Relaxed structures: amorphous SiO2/HfO2 with an oxide layer of 75% Sn and 25% Po

Each slab has the added oxide between SiO2 below and HfO2 above. Learned potentials melted, quenched and relaxed it. DFT then relaxed only its middle, for up to 12 steps.

A slab (Hf24O112Po2Si24Sn6), relaxed in r2SCAN:
168
Lattice="10.5 0 0 0 10.5 0 0 0 29" pbc="T T F"
O 1.002 2.716 5.038
O 2.104 0.169 5.101
O 2.278 7.878 5.06
O 9.487 4.816 5.156
O 1.642 5.239 5.167
O 3.65 2.209 5.303
O 10.461 9.365 5.363
Si 0.465 4.179 5.58
Si 1.547 9.244 5.642
Si 2.14 1.703 5.653
O 4.192 6.049 5.745
O 9.032 7.354 5.746
O 7.857 9.764 5.709
O 6.905 5.936 5.803
Si 2.596 6.413 5.765
O 5.622 3.816 5.902
Si 8.516 5.862 6.017
O 6.033 1.217 6.075
Si 9.152 8.893 6.174
Si 4.952 2.414 6.251
Si 5.515 5.344 6.418
Si 6.982 0.121 6.777
O 0.287 3.91 7.171
O 1.738 9.137 7.245
O 2.01 1.713 7.289
O 2.138 6.531 7.32
O 8.753 5.523 7.581
O 6.092 9.52 7.607
O 8.085 0.843 7.761
O 4.447 2.524 7.802
O 9.304 9.105 7.81
O 5.449 5.414 8.054
Si 2.284 7.912 8.142
O 3.814 0.083 8.169
Si 3.244 1.565 8.331
Si 9.769 4.477 8.271
O 3.886 8.082 8.391
Si 4.805 9.402 8.578
O 8.784 3.257 8.774
Si 8.209 1.79 9.079
O 1.45 7.527 9.423
Si 9.232 9.718 9.375
O 0.106 4.934 9.561
Si 5.534 5.824 9.639
O 9.324 0.821 9.753
O 6.758 1.775 9.809
O 6.693 6.94 9.833
O 3.218 2.076 9.851
O 7.902 9.169 10.072
O 5.343 9.304 10.104
Sn 5.091 2.656 10.317
O 5.836 4.432 10.414
O 4.261 6.483 10.367
O 10.419 9.249 10.374
Si 6.62 8.383 10.608
Si 0.812 8.024 10.818
Si 0.564 5.182 11.089
O 2.148 5.158 11.421
O 0.042 6.704 11.43
O 2.124 8.39 11.7
Sn 3.17 6.746 11.94
O 10.489 3.998 12.042
O 4.65 2.139 12.118
O 6.571 8.204 12.201
O 10.416 1.474 12.736
Si 0.517 2.923 13.152
O 2.15 2.722 13.328
O 10.164 8.712 13.326
Si 3.799 2.585 13.387
O 4.259 6.776 13.587
O 4.254 4.053 13.903
Sn 10.342 0.032 14.014
O 1.658 6.993 13.955
Sn 6.108 7.732 14.043
O 6.912 5.891 14.345
Si 0.152 7.532 14.325
O 4.814 9.259 14.4
O 4.212 1.457 14.502
O 9.61 6.344 14.466
O 10.328 3.397 14.559
O 1.578 10.39 14.884
Hf 8.783 4.63 15.037
O 8.732 0.346 15.072
Si 4.774 0.121 15.237
O 7.2 3.468 15.23
Sn 5.613 4.604 15.228
Sn 3.03 6.553 15.31
O 7.433 8.502 15.336
O 2.102 4.919 15.889
O 0.302 8.18 15.869
Si 7.651 9.998 15.925
O 6.236 0.335 15.967
O 4.85 6.366 16.123
Po 2.335 2.977 16.404
O 3.74 0.035 16.525
O 4.499 3.662 16.625
Hf 1.732 9.67 16.72
O 2.867 7.802 16.907
O 8.866 5.06 16.971
O 0.573 0.689 17.252
O 8.256 9.754 17.449
Po 9.429 7.373 17.507
O 0.851 3.362 17.624
O 3.28 2.248 18.334
Hf 4.288 7.153 18.328
O 0.224 8.855 18.316
O 5.345 8.972 18.323
O 5.74 5.6 18.382
O 0.236 6.036 18.361
Hf 4.392 0.466 18.482
Hf 9.666 0.35 18.586
O 5.891 2.054 18.551
O 8.895 2.198 18.59
Hf 4.611 3.78 18.637
Hf 9.812 4.035 18.558
O 2.658 10.05 18.753
O 3.193 5.194 18.894
O 7.995 7.429 19.297
O 2.841 7.534 19.71
O 8.126 4.191 19.825
O 7.925 0.261 19.944
Hf 7.265 2.238 19.934
Hf 1.548 5.821 19.95
Hf 6.697 9.135 19.867
Hf 6.912 5.771 19.973
Hf 1.45 9.053 20.015
O 0.214 0.176 20.308
O 5.308 0.168 20.331
O 0.361 4.194 20.293
O 5.649 3.907 20.412
O 5.584 7.375 20.391
O 0.363 7.401 20.514
O 6.752 2.149 22.038
O 6.755 5.656 22.041
O 6.753 9.147 22.045
O 1.505 2.153 22.05
O 1.508 5.651 22.057
O 1.505 9.146 22.05
O 4.225 2.141 22.239
O 9.48 2.151 22.24
O 4.23 5.644 22.247
O 9.482 5.648 22.244
O 4.229 9.142 22.245
O 9.48 9.149 22.238
Hf 0.096 0.398 22.53
Hf 5.343 0.394 22.528
Hf 0.098 3.899 22.539
Hf 5.341 3.893 22.522
Hf 0.099 7.399 22.535
Hf 5.347 7.394 22.533
Hf 2.761 2.141 23.635
Hf 8.008 2.148 23.624
Hf 2.764 5.641 23.64
Hf 8.008 5.648 23.627
Hf 2.761 9.14 23.636
Hf 8.011 9.148 23.627
O 1.469 0.398 24.002
O 6.717 0.404 23.996
O 1.469 3.893 24.014
O 6.716 3.9 23.99
O 1.469 7.4 24.012
O 6.718 7.399 24.006
O 3.912 0.39 24.06
O 9.158 0.398 24.053
O 3.913 3.888 24.058
O 9.156 3.897 24.06
O 3.912 7.39 24.063
O 9.158 7.4 24.054

A slab (Hf24O112Po2Si24Sn6), relaxed in r2SCAN:
168
Lattice="10.5 0 0 0 10.5 0 0 0 30" pbc="T T F"
O 3.56 4.599 5.385
O 1.228 3.155 5.588
O 6.222 5.467 5.639
O 5.62 2.829 5.711
O 1.014 5.761 5.738
O 0.452 0.403 5.982
Si 5.069 4.354 6.031
Si 2.032 4.522 6.036
O 6.392 0.08 6.096
O 8.871 6.285 6.052
O 6.923 8.059 6.16
O 0.21 8.219 6.242
Si 7.275 6.494 6.394
Si 0.953 1.858 6.549
Si 10.4 6.647 6.539
Si 6.131 1.59 6.663
Si 10.399 9.663 6.915
Si 7.186 9.444 6.975
O 8.786 9.761 7.085
O 2.431 1.623 7.158
O 7.603 1.926 7.222
O 10.278 2.245 7.603
O 4.848 4.446 7.638
O 2.263 4.556 7.648
O 5.017 1.381 7.816
O 8.531 4.134 7.978
O 7.056 6.276 7.985
Si 8.781 2.547 8.11
O 0.083 6.417 8.149
Si 3.51 1.493 8.35
O 0.661 9.747 8.36
O 6.623 9.384 8.51
Si 3.548 4.322 8.607
Si 7.683 5.137 8.916
O 3.064 0.186 9.159
O 3.448 2.837 9.255
O 8.592 2.157 9.65
Si 10.277 6.42 9.706
O 3.608 5.38 9.822
Si 0.059 9.514 9.84
O 9.044 10.067 9.832
O 8.745 5.933 9.906
O 6.658 4.401 9.969
O 0.124 7.933 10.222
Si 6.504 9.361 10.162
O 0.739 5.293 10.372
Si 8.372 0.853 10.564
O 4.979 9.091 10.598
O 0.845 0.143 10.733
O 6.838 0.399 10.675
Sn 3.576 10.371 11
O 7.385 8.345 11.115
Si 3.575 5.453 11.439
O 0.639 2.763 11.454
Si 6.374 4.194 11.573
O 3.287 1.675 11.713
Si 0.879 4.349 11.674
Si 0.329 1.225 11.834
O 9.185 1.181 11.925
O 5.892 2.696 12.05
O 5.066 5.108 11.988
O 3.042 6.848 11.967
O 2.477 4.401 12.085
O 2.516 9.316 12.198
O 7.715 4.462 12.403
O 9.608 8.989 12.462
Si 8.122 8.329 12.588
O 10.322 4.925 12.747
O 8.356 6.805 13.116
Si 2.929 8.021 13.065
O 0.934 0.756 13.261
Po 4.285 2.368 13.288
Si 8.801 5.263 13.324
O 4.722 0.497 13.662
O 7.296 9.25 13.674
O 4.308 8.131 13.854
Sn 0.318 9.392 13.954
O 1.676 7.98 14.11
O 8.882 4.632 14.796
Po 10.222 2.362 14.9
O 9.664 0.336 14.999
Hf 5.185 9.465 14.967
O 9.707 8.294 15.275
Sn 8.134 9.625 15.56
O 6.651 0.547 15.779
O 1.491 2.078 15.78
O 6.53 8.267 15.854
O 4.295 2.643 16.023
O 9.307 2.58 16.586
O 4.142 9.404 16.624
O 6.922 3.833 16.804
Hf 6.02 2.139 16.884
O 0.268 5.401 16.916
O 8.339 6.56 16.929
Sn 8.774 4.551 16.958
Sn 10.281 7.383 17.069
Hf 2.746 2.194 17.319
O 8.307 9.288 17.545
Sn 6.907 7.74 17.715
O 0.598 9.078 17.65
O 4.341 0.986 18
Si 4.381 9.837 18.203
O 5.967 9.444 18.61
O 2.351 3.552 18.671
O 6.021 6.399 18.717
O 1.905 1.034 18.777
O 6.648 1.729 18.753
O 9.441 4.06 18.849
O 2.263 6.442 18.876
O 9.953 6.714 18.931
O 9.445 1.179 19.058
Hf 7.782 0.085 19.248
Hf 0.839 5.086 19.169
O 3.459 9.099 19.289
Hf 0.472 10.2 19.316
O 4.953 3.951 20.026
O 9 9.259 20.045
Hf 2.652 7.559 20.395
Hf 2.254 2.251 20.506
Hf 9.258 2.78 20.462
Hf 6.041 5.564 20.477
O 0.947 8.729 20.543
Hf 5.911 2.383 20.599
O 0.669 3.587 20.641
O 7.487 3.761 20.735
Hf 9.62 7.5 20.693
O 7.674 1.105 21.022
O 4.13 1.422 20.994
O 0.797 6.236 21.043
O 7.844 6.477 21.035
O 0.779 1.022 21.051
O 4.292 6.445 21.065
O 2.49 2.385 22.708
O 5.992 2.388 22.705
O 9.484 2.391 22.709
O 2.506 7.634 22.701
O 5.999 7.637 22.701
O 9.492 7.639 22.707
O 2.498 5.107 22.9
O 5.998 5.109 22.903
O 9.498 5.113 22.911
O 2.494 10.359 22.897
O 5.998 10.362 22.896
O 9.496 10.361 22.899
Hf 0.745 0.975 23.19
Hf 4.246 0.976 23.185
Hf 7.746 0.98 23.188
Hf 0.75 6.222 23.19
Hf 4.25 6.225 23.187
Hf 7.746 6.228 23.193
Hf 2.496 3.639 24.293
Hf 5.995 3.639 24.293
Hf 9.493 3.64 24.297
Hf 2.5 8.887 24.286
Hf 5.999 8.89 24.285
Hf 9.497 8.892 24.291
O 0.74 2.343 24.663
O 4.245 2.345 24.66
O 7.739 2.347 24.666
O 0.75 4.785 24.723
O 4.244 4.788 24.718
O 7.745 4.79 24.722
O 0.755 7.593 24.657
O 4.253 7.596 24.659
O 7.743 7.598 24.665
O 0.748 10.034 24.716
O 4.247 10.038 24.71
O 7.749 10.04 24.713

A slab (Hf24O112Po2Si24Sn6), relaxed in r2SCAN:
168
Lattice="10.5 0 0 0 10.5 0 0 0 29" pbc="T T F"
O 8.038 7.598 5.059
O 1.297 8.131 5.144
O 9.515 9.741 5.081
O 1.598 0.231 5.309
O 1.614 5.299 5.261
O 8.597 4.931 5.444
O 6.602 9.758 5.538
O 2.584 2.646 5.558
Si 0.568 9.525 5.642
Si 8.099 9.102 5.688
O 4.185 0.449 6.019
Si 8.619 6.443 6.023
Si 1.216 6.733 5.985
Si 2.69 1.112 6.141
O 0.085 3.268 6.056
Si 1.607 3.85 6.066
O 10.165 6.702 6.424
Si 9.147 3.828 6.52
O 7.977 2.748 6.686
Si 5.559 10.349 6.677
O 2.138 6.81 7.32
O 8.351 9.051 7.3
O 0.426 9.484 7.268
O 6.371 1.012 7.425
O 7.773 6.522 7.395
O 2.039 4.202 7.585
O 2.243 1.185 7.711
O 9.152 0.88 7.886
Si 7.746 1.691 7.881
O 5.19 9.317 7.909
O 9.245 4.48 8.028
Si 9.56 9.828 8.056
Si 2.451 5.575 8.333
Si 8.066 5.465 8.576
O 4.051 5.562 8.578
O 6.657 4.666 8.655
Si 2.114 0.647 9.187
O 2.87 9.723 9.248
Si 5.183 4.614 9.31
O 7.599 2.176 9.43
O 4.906 3.027 9.351
Si 4.478 9.51 9.37
O 9.494 9.096 9.498
O 0.659 0.577 9.82
O 2.013 6.029 9.833
O 8.49 6.053 9.992
O 5.038 0.399 10.09
O 2.822 1.789 10.061
O 4.622 8.205 10.308
Si 4.395 1.883 10.376
O 4.975 5.221 10.844
Si 8.026 1.61 10.887
O 7.794 10.488 10.932
Sn 3.491 6.723 11.018
Si 8.951 9.339 10.999
O 9.561 1.947 11.244
Si 0.272 0.883 11.396
Si 8.515 6.404 11.575
O 8.337 8.023 11.674
O 4.395 2.388 11.903
O 1.305 4.156 11.852
O 10.153 9.955 11.905
O 7.144 2.277 12.043
O 9.943 6.009 12.197
O 1.458 1.365 12.318
O 7.344 5.681 12.365
O 2.024 6.745 12.455
Si 0.894 5.506 12.642
Sn 2.633 2.944 12.66
O 4.527 6.96 12.786
Sn 5.572 5.165 12.941
O 3.66 4.575 13.28
O 3.454 10.385 13.314
Po 5.271 9.471 13.51
Si 6.909 2.102 13.654
O 5.939 0.837 13.917
O 6.207 3.558 13.995
O 1.189 5.305 14.229
Hf 3.058 6.332 14.422
Si 2.537 0.47 14.55
O 8.191 1.981 14.609
O 2.39 2.171 14.589
O 1.105 10.268 14.566
O 5.132 5.834 15.081
O 4.524 8.334 15.05
O 6.928 9.047 15.081
O 7.525 5.619 15.344
O 9.568 7.362 15.349
O 2.102 7.803 15.512
Sn 0.292 8.845 15.628
O 9.978 3.712 15.844
O 3.412 0.11 15.889
O 9.274 10.206 15.881
O 2.913 4.914 15.983
O 5.014 2.435 16.067
Hf 5.965 4.066 16.07
Sn 1.462 3.424 16.184
Hf 6.215 7.358 16.16
Si 7.761 9.791 16.303
Hf 8.993 1.917 16.474
Po 9.125 5.699 16.535
O 0.609 1.684 16.878
O 7.275 0.678 16.958
Hf 3.187 8.775 17.041
O 7.541 3.417 17.166
O 7.617 8.603 17.378
Hf 4.046 1.424 17.462
O 4.934 7.941 17.509
O 0.907 8.984 17.521
O 7.312 6.223 17.722
O 2.89 3.025 17.811
O 1.077 4.724 17.831
O 5.126 4.711 17.932
Sn 3.145 5.138 17.98
O 2.601 7.076 18.225
O 2.751 10.484 18.259
O 9.245 1.071 18.53
O 5.383 0.889 18.662
Hf 0.825 0.728 18.786
O 8.982 4.507 18.998
O 9.521 7.401 19.017
Hf 7.009 4.421 19.131
Hf 7.263 0.824 19.248
Hf 0.892 7.815 19.298
Hf 7.616 7.699 19.357
Hf 0.248 4.261 19.632
O 0.955 2.418 19.877
O 6.931 9.489 19.933
O 6.775 2.639 19.964
O 0.837 9.641 20.025
O 1.15 5.957 20.075
O 6.568 6.125 20.056
O 2.637 0.798 21.652
O 7.888 0.798 21.656
O 2.635 4.298 21.654
O 7.887 4.297 21.658
O 2.637 7.798 21.651
O 7.889 7.796 21.656
O 0.109 0.798 21.845
O 5.359 0.798 21.849
O 0.107 4.298 21.849
O 5.357 4.296 21.848
O 0.108 7.798 21.848
O 5.361 7.797 21.847
Hf 1.223 2.549 22.135
Hf 6.475 2.548 22.141
Hf 1.222 6.049 22.135
Hf 6.474 6.046 22.139
Hf 1.224 9.548 22.133
Hf 6.475 9.547 22.138
Hf 3.887 0.796 23.238
Hf 9.14 0.796 23.239
Hf 3.886 4.295 23.239
Hf 9.137 4.297 23.242
Hf 3.888 7.796 23.235
Hf 9.138 7.797 23.241
O 2.592 2.549 23.61
O 7.844 2.55 23.616
O 7.842 6.049 23.614
O 2.591 6.052 23.609
O 2.593 9.551 23.608
O 7.843 9.55 23.613
O 5.034 2.547 23.665
O 10.285 2.546 23.662
O 5.032 6.045 23.661
O 10.284 6.048 23.663
O 5.034 9.546 23.661
O 10.286 9.548 23.661

A slab (Hf24O112Po2Si24Sn6), relaxed in r2SCAN:
168
Lattice="10.5 0 0 0 10.5 0 0 0 30" pbc="T T F"
O 3.55 8.438 5.496
O 6.117 7.909 5.558
O 8.722 7.001 5.729
O 0.806 8.001 5.691
O 2.307 5.9 5.938
Si 2.321 7.546 6.119
O 5.354 0.035 6.155
O 6.654 5.325 6.199
Si 4.986 8.916 6.183
Si 7.18 6.887 6.289
O 6.625 2.439 6.56
Si 10.06 7.42 6.595
O 7.717 10.283 7.024
Si 6.469 0.862 7.08
O 0.992 3.598 7.131
Si 6.401 3.985 7.141
Si 1.484 5.181 7.186
O 0.138 6.085 7.356
O 9.618 8.591 7.647
O 4.889 4.062 7.711
O 2.421 7.739 7.733
O 7.299 7.582 7.774
O 4.834 8.659 7.789
Si 8.091 9.01 8.011
O 7.447 4.266 8.341
O 2.571 5.163 8.412
Si 1.266 2.675 8.466
O 0.709 1.144 8.579
Si 3.432 8.661 8.584
O 2.777 10.134 8.576
O 6.251 1.048 8.705
O 2.889 2.609 8.657
Si 3.678 4.028 8.777
O 8.229 9.705 9.533
Si 1.655 0.257 9.627
O 0.744 3.435 9.81
Si 7.542 4.787 9.891
O 3.605 7.792 9.922
Si 6.579 0.041 9.989
O 4.244 4.667 10.093
O 9.1 4.734 10.204
O 0.531 9.645 10.151
O 5.821 9.197 10.267
O 7.181 6.391 10.394
Si 9.548 9.388 10.711
O 6.613 3.867 10.827
O 2.341 1.05 10.88
Si 10.083 3.643 10.898
O 9.268 2.267 11.083
O 9.283 7.85 11.128
O 6.997 0.993 11.164
Sn 5.035 7.446 11.215
Si 5.099 4.212 11.374
O 4.411 2.807 11.737
Si 8.035 6.971 11.728
O 9.16 10.34 11.921
Si 8.364 1.283 11.997
Si 3.404 1.569 12.126
O 5.153 5.639 12.146
O 4.36 0.266 12.313
O 0.027 4.244 12.323
O 6.972 7.966 12.516
O 3.915 8.133 12.6
O 8.452 5.776 12.677
Si 4.056 9.542 13.343
O 7.929 1.749 13.433
O 2.77 2.038 13.492
Si 9.692 5.035 13.489
O 0.291 1.714 13.922
O 2.537 9.777 13.917
O 10.498 6.184 14.211
Si 6.792 8.452 14.199
O 5.441 9.376 14.245
Po 0.796 8.236 14.331
O 9.07 4.099 14.67
O 8.109 9.106 14.815
Sn 9.21 2.124 14.9
O 6.488 7.01 14.874
O 2.434 7.303 14.888
Sn 1.859 1.018 14.976
O 0.423 10.003 15.453
O 3.679 0.584 15.87
O 4.364 5.751 16.014
Si 5.726 6.555 16.244
O 10.375 7.853 16.233
O 8.577 1.085 16.389
Sn 2.615 6.374 16.632
O 1.204 1.727 16.721
Po 9.172 6.181 16.692
Hf 9.22 9.678 16.655
O 1.005 5.289 16.997
O 6.794 5.547 16.956
O 5.378 8.048 17.013
Sn 3.962 9.64 17.073
O 8.212 7.982 17.448
O 2.498 8.286 17.366
O 0.002 9.938 18.358
O 5.366 10.294 18.403
O 8.787 5.698 18.634
O 3.198 6.08 18.604
O 7.92 10.271 18.61
Hf 1.365 1.65 18.66
O 5.486 3.1 18.651
O 0.176 3.318 18.722
O 2.714 10.367 18.698
O 7.985 3.035 18.758
O 2.699 3.178 18.758
Hf 6.63 8.529 18.86
Hf 6.69 1.483 19.044
Hf 6.734 4.747 18.984
O 0.588 6.812 19.022
Hf 1.427 4.878 19.113
O 6.026 6.642 19.149
Sn 1.39 8.629 19.09
O 10.419 1.34 20.2
Hf 4.056 3.145 20.242
Hf 9.267 10.184 20.217
Hf 9.349 3.2 20.252
Hf 4.259 6.58 20.264
Hf 9.484 6.662 20.34
O 5.154 8.578 20.306
Hf 4.018 10.282 20.32
O 5.258 1.375 20.488
O 5.243 4.795 20.495
O 7.929 8.325 20.504
O 2.705 8.387 20.607
O 10.449 8.582 20.601
O 2.677 1.423 20.716
O 7.894 1.358 20.71
O 0.014 4.915 20.652
O 7.925 4.87 20.724
O 2.724 4.897 20.757
O 9.056 3.149 22.369
O 3.807 3.151 22.371
O 3.808 6.64 22.369
O 9.056 6.646 22.369
O 3.81 10.141 22.365
O 9.062 10.143 22.368
O 1.277 3.144 22.56
O 6.527 3.146 22.563
O 1.278 6.643 22.56
O 6.528 6.643 22.565
O 1.282 10.144 22.567
O 6.533 10.142 22.557
Hf 2.394 1.395 22.85
Hf 7.645 1.396 22.845
Hf 2.397 8.393 22.847
Hf 2.397 4.895 22.851
Hf 7.646 4.895 22.851
Hf 7.649 8.393 22.851
Hf 5.062 10.141 23.949
Hf 5.059 3.144 23.956
Hf 10.308 3.144 23.954
Hf 5.059 6.642 23.957
Hf 10.31 6.643 23.954
Hf 10.309 10.143 23.956
O 3.762 1.396 24.32
O 9.01 1.398 24.322
O 3.764 4.901 24.33
O 9.014 4.901 24.327
O 3.766 8.394 24.319
O 9.016 8.396 24.326
O 0.953 1.395 24.378
O 6.204 1.391 24.37
O 0.957 4.891 24.377
O 6.208 4.891 24.381
O 0.959 8.391 24.377
O 6.209 8.395 24.377

A slab (Hf24O112Po2Si24Sn6), relaxed in r2SCAN:
168
Lattice="10.5 0 0 0 10.5 0 0 0 29" pbc="T T F"
O 10.174 3.996 5.049
O 0.719 6.55 5.117
O 10.313 9.225 5.21
O 9.475 1.37 5.44
O 7.575 3.194 5.351
O 2.319 4.42 5.427
O 6.128 1.006 5.527
O 4.923 3.544 5.702
Si 0.816 5 5.681
Si 9.132 2.937 5.757
Si 0.765 8.012 5.82
O 2.261 8.677 5.881
Si 6.217 2.586 6.028
O 4.152 6.164 5.97
Si 10.264 0.127 6.094
O 5.412 8.695 6.104
Si 3.755 4.588 6.2
O 3.888 0.28 6.28
O 1.303 0.606 6.31
Si 5.433 10.312 6.421
Si 2.505 10.096 6.683
Si 4.936 7.294 6.846
O 0.504 5.069 7.279
O 6.242 6.45 7.293
O 9.269 3.171 7.362
O 0.287 7.834 7.365
O 9.679 10.195 7.557
O 6.409 2.52 7.653
O 8.171 8.088 7.714
O 3.454 4.271 7.764
O 6.099 10.469 7.904
Si 9.75 4.507 8.147
Si 9.619 8.668 8.115
O 4.032 7.667 8.15
O 8.523 5.543 8.273
Si 7.463 6.754 8.286
O 2.544 9.824 8.275
Si 6.594 1.3 8.714
Si 2.873 3.918 9.23
Si 3.243 8.686 9.183
O 8.045 0.954 9.359
O 1.684 2.826 9.403
O 10.037 8.593 9.628
O 10.043 4.214 9.694
O 2.273 5.264 9.837
O 6.832 6.96 9.772
O 5.75 1.777 9.996
O 2.342 7.659 10.051
O 3.938 3.471 10.339
O 6.331 4.47 10.438
O 3.826 9.579 10.421
Si 0.47 3.141 10.461
O 10.175 1.775 10.676
Si 8.787 0.983 10.81
Si 5.429 3.154 10.767
Si 6.115 6.031 10.893
Si 2.854 6.358 10.859
O 4.494 6.274 11.024
Si 10.288 8.941 11.177
O 1.264 9.558 11.461
O 9.145 10.062 11.475
Si 2.879 9.64 11.785
O 7.804 1.704 11.855
O 0.817 3.768 11.923
O 9.917 7.565 11.927
O 2.033 6.097 12.252
O 6.867 6.314 12.313
O 5.578 2.918 12.376
O 3.393 8.286 12.602
O 3.222 0.427 12.651
Si 6.677 1.845 12.974
Si 1.135 4.94 12.998
Sn 8.578 6.878 13.179
O 5.893 0.579 13.54
O 10.252 5.571 13.706
O 7.459 2.544 14.243
O 2.11 4.503 14.201
O 8.555 8.507 14.282
O 1.236 8.919 14.294
Sn 4.079 0.52 14.454
Po 2.878 7.746 14.475
O 7.886 5.739 14.796
Po 5.668 4.951 14.879
O 2.596 1.621 15.079
O 3.891 9.221 15.247
Sn 10.09 9.069 15.343
O 5.04 6.712 15.367
Sn 2.236 3.355 15.834
Sn 9.566 5.495 15.835
Sn 6.907 1.929 16.001
O 5.275 0.842 16.141
O 4.126 4.073 16.128
O 9.989 0.293 16.184
O 0.218 3.965 16.232
O 10.386 7.278 16.25
O 6.591 3.865 16.475
O 1.897 2.866 17.747
O 7.259 1.323 17.78
O 9.15 5.51 17.876
O 1.193 9.12 17.971
O 3.909 5.885 18.125
O 6.424 5.885 18.054
O 6.472 9.117 18.072
O 9.187 9.07 18.145
O 3.98 9.219 18.14
Hf 10.38 0.265 18.211
Hf 5.137 4.224 18.159
O 1.181 5.743 18.176
O 4.494 2.245 18.294
O 9.633 2.202 18.26
Hf 5.317 0.332 18.356
Hf 0.175 3.948 18.473
Hf 0.079 7.46 18.45
Hf 5.262 7.508 18.508
O 1.535 0.662 19.402
O 6.787 3.772 19.39
Hf 7.828 5.647 19.548
Hf 8.021 2.137 19.588
Hf 2.846 2.282 19.558
Hf 7.804 9.181 19.628
Hf 2.584 9.304 19.562
Hf 2.597 5.759 19.663
O 6.687 0.467 19.911
O 1.494 7.542 19.913
O 9.26 0.357 20.015
O 1.517 3.908 19.977
O 4.054 4.09 19.998
O 9.248 7.286 20.003
O 6.715 7.429 19.962
O 3.979 0.445 20.052
O 9.243 4.014 20.056
O 4.003 7.493 20.103
O 2.864 2.212 21.719
O 8.115 2.214 21.724
O 2.856 5.697 21.722
O 8.106 5.698 21.724
O 2.863 9.201 21.721
O 8.115 9.201 21.722
O 0.139 2.203 21.914
O 5.39 2.207 21.916
O 0.132 5.7 21.918
O 5.382 5.706 21.923
O 0.139 9.198 21.91
O 5.385 9.202 21.917
Hf 4.274 0.456 22.205
Hf 9.525 0.45 22.204
Hf 4.269 3.954 22.209
Hf 9.515 3.95 22.209
Hf 9.521 7.449 22.206
Hf 4.269 7.453 22.209
Hf 1.606 2.203 23.301
Hf 6.857 2.206 23.306
Hf 1.601 5.698 23.305
Hf 6.852 5.703 23.309
Hf 1.605 9.198 23.301
Hf 6.855 9.203 23.303
O 0.458 0.448 23.729
O 2.897 0.454 23.67
O 5.708 0.454 23.732
O 8.148 0.455 23.67
O 0.451 3.95 23.735
O 2.893 3.952 23.68
O 5.702 3.954 23.738
O 8.143 3.954 23.685
O 0.454 7.451 23.734
O 2.893 7.451 23.676
O 5.704 7.458 23.739
O 8.145 7.451 23.674
